Relaxed structures: P-3m1 HfTe2(0001) on P63/mmc Zr3Al3C5(0001)

3 cells of HfTe2(0001) on 4 of Zr3Al3C5(0001), with [01-10] along [11-20]; the film is strained by −2.6% and −2.6% in the plane and +2.1% along its normal. The learned potential PET-MAD placed the film on the substrate, for up to three pairs of terminations. DFT then relaxed up to 6 Å on each side of the interface, with the rest of the substrate held and the rest of the film rigid, and the same atoms of each slab alone.

The interface (12 Al, 20 C, 6 Hf, 12 Te and 12 Zr atoms), relaxed in r2SCAN+rVV10:
62
Lattice="6.6886 0 0 -3.3443 5.7924 0 0 0 38.4" pbc="T T F"
Al 1.669 2.894 6.626
Al 5.013 2.894 6.626
Al -0.003 5.79 6.626
Al 3.341 5.79 6.626
C 1.669 0.963 6.827
C 5.013 0.963 6.827
C -0.003 3.859 6.827
C 3.341 3.859 6.827
Al 1.674 0.967 8.793
Al 5.018 0.967 8.793
Al 0.002 3.863 8.793
Al 3.346 3.863 8.793
C 0.001 0.001 9.674
C 3.346 0.001 9.674
C -1.671 2.897 9.674
C 1.673 2.897 9.674
Zr 0 1.931 11.098
Zr 3.344 1.931 11.098
Zr -1.672 4.827 11.098
Zr 1.672 4.827 11.098
C 1.672 0.965 12.352
C 5.016 0.965 12.352
C 0 3.862 12.352
C 3.344 3.862 12.352
Zr 0.004 0.002 13.74
Zr 3.347 0.002 13.742
Zr -1.666 2.899 13.743
Zr 1.676 2.901 13.743
C 0.005 1.939 15.136
C 3.35 1.938 15.131
C -1.668 4.833 15.134
C 1.676 4.835 15.136
Zr 1.673 0.976 16.378
Zr 5.022 0.972 16.379
Zr 0.005 3.874 16.398
Zr 3.353 3.871 16.379
C 0.016 0.027 17.978
C 3.392 0.003 17.96
C 1.67 2.881 17.991
C 4.987 2.937 17.985
Al 3.338 1.928 18.625
Al -1.656 4.883 18.647
Al -0.028 1.948 18.66
Al 1.718 4.819 18.653
Te 2.313 0.286 21.239
Te -0.861 2.238 21.302
Te 2.379 4.279 21.293
Hf 3.505 2.261 23.029
Hf 0.159 4.222 23.114
Hf 0.182 0.348 23.182
Te 4.6 0.373 24.869
Te 1.319 2.301 24.869
Te -2.073 4.158 24.866
Te 2.411 0.374 28.12
Te -0.933 2.305 28.12
Te 2.411 4.236 28.12
Hf 0.185 0.37 29.915
Hf 3.529 2.3 29.915
Hf 0.185 4.231 29.915
Te 4.642 0.376 31.71
Te 1.298 2.307 31.71
Te -2.046 4.238 31.71

The strained slab of P-3m1 HfTe2(0001) alone (6 Hf and 12 Te atoms), relaxed in r2SCAN+rVV10:
18
Lattice="6.6886 0 0 -3.3443 5.7924 0 0 0 24" pbc="T T F"
Te 2.424 0.427 6.75
Te -0.92 2.358 6.75
Te 2.424 4.289 6.75
Hf 0.198 0.421 8.547
Hf 3.542 2.352 8.546
Hf 0.198 4.283 8.546
Te 4.655 0.43 10.34
Te 1.312 2.361 10.34
Te -2.033 4.291 10.34
Te 2.43 0.427 13.659
Te -0.915 2.357 13.659
Te 2.43 4.288 13.659
Hf 0.203 0.422 15.454
Hf 3.548 2.353 15.454
Hf 0.203 4.284 15.454
Te 4.661 0.429 17.25
Te 1.317 2.36 17.25
Te -2.028 4.29 17.25

The interface (12 Al, 20 C, 6 Hf, 12 Te and 12 Zr atoms), relaxed in r2SCAN+rVV10:
62
Lattice="6.6886 0 0 -3.3443 5.7924 0 0 0 40.32" pbc="T T F"
Al 0.001 1.932 7.334
Al 3.345 1.932 7.334
Al -1.671 4.829 7.334
Al 1.673 4.829 7.334
C 0.002 0 7.77
C 3.346 0 7.77
C -1.671 2.896 7.77
C 1.674 2.896 7.77
Zr 1.67 0.966 9.553
Zr 5.015 0.966 9.553
Zr -0.002 3.862 9.553
Zr 3.343 3.862 9.553
C -0.001 1.929 10.762
C 3.343 1.929 10.762
C -1.673 4.826 10.762
C 1.671 4.826 10.762
Zr 0 0 12.161
Zr 3.344 0 12.161
Zr -1.672 2.896 12.161
Zr 1.672 2.896 12.161
C 1.672 0.965 13.545
C 5.016 0.965 13.545
C 0 3.862 13.545
C 3.344 3.862 13.545
Zr 0.001 1.93 14.855
Zr 3.344 1.931 14.859
Zr -1.672 4.827 14.858
Zr 1.673 4.827 14.854
C -0.001 0.002 16.269
C -1.671 2.897 16.276
C 1.675 2.895 16.271
C -0.001 5.791 16.274
Al 1.668 0.964 17.163
Al 5.016 0.963 17.154
Al 0.01 3.857 17.152
Al 3.342 3.87 17.159
C 1.671 0.96 19.131
C 5.007 0.968 19.117
C 0.015 3.852 19.116
C 3.35 3.872 19.123
Al -1.672 2.901 19.32
Al -0.005 5.786 19.34
Al 6.679 0.009 19.379
Al 1.684 2.893 19.366
Te 6.048 0.607 22.577
Te 2.684 2.554 22.572
Te -0.667 4.482 22.581
Hf 3.8 0.615 24.361
Hf 0.462 2.549 24.37
Hf 3.805 4.48 24.39
Te 1.579 0.625 26.165
Te 4.919 2.54 26.156
Te 1.569 4.484 26.161
Te 6.026 0.606 29.423
Te 2.682 2.537 29.423
Te -0.663 4.468 29.423
Hf 3.799 0.602 31.218
Hf 0.455 2.532 31.218
Hf 3.799 4.463 31.218
Te 1.569 0.608 33.014
Te 4.913 2.539 33.014
Te 1.569 4.47 33.014
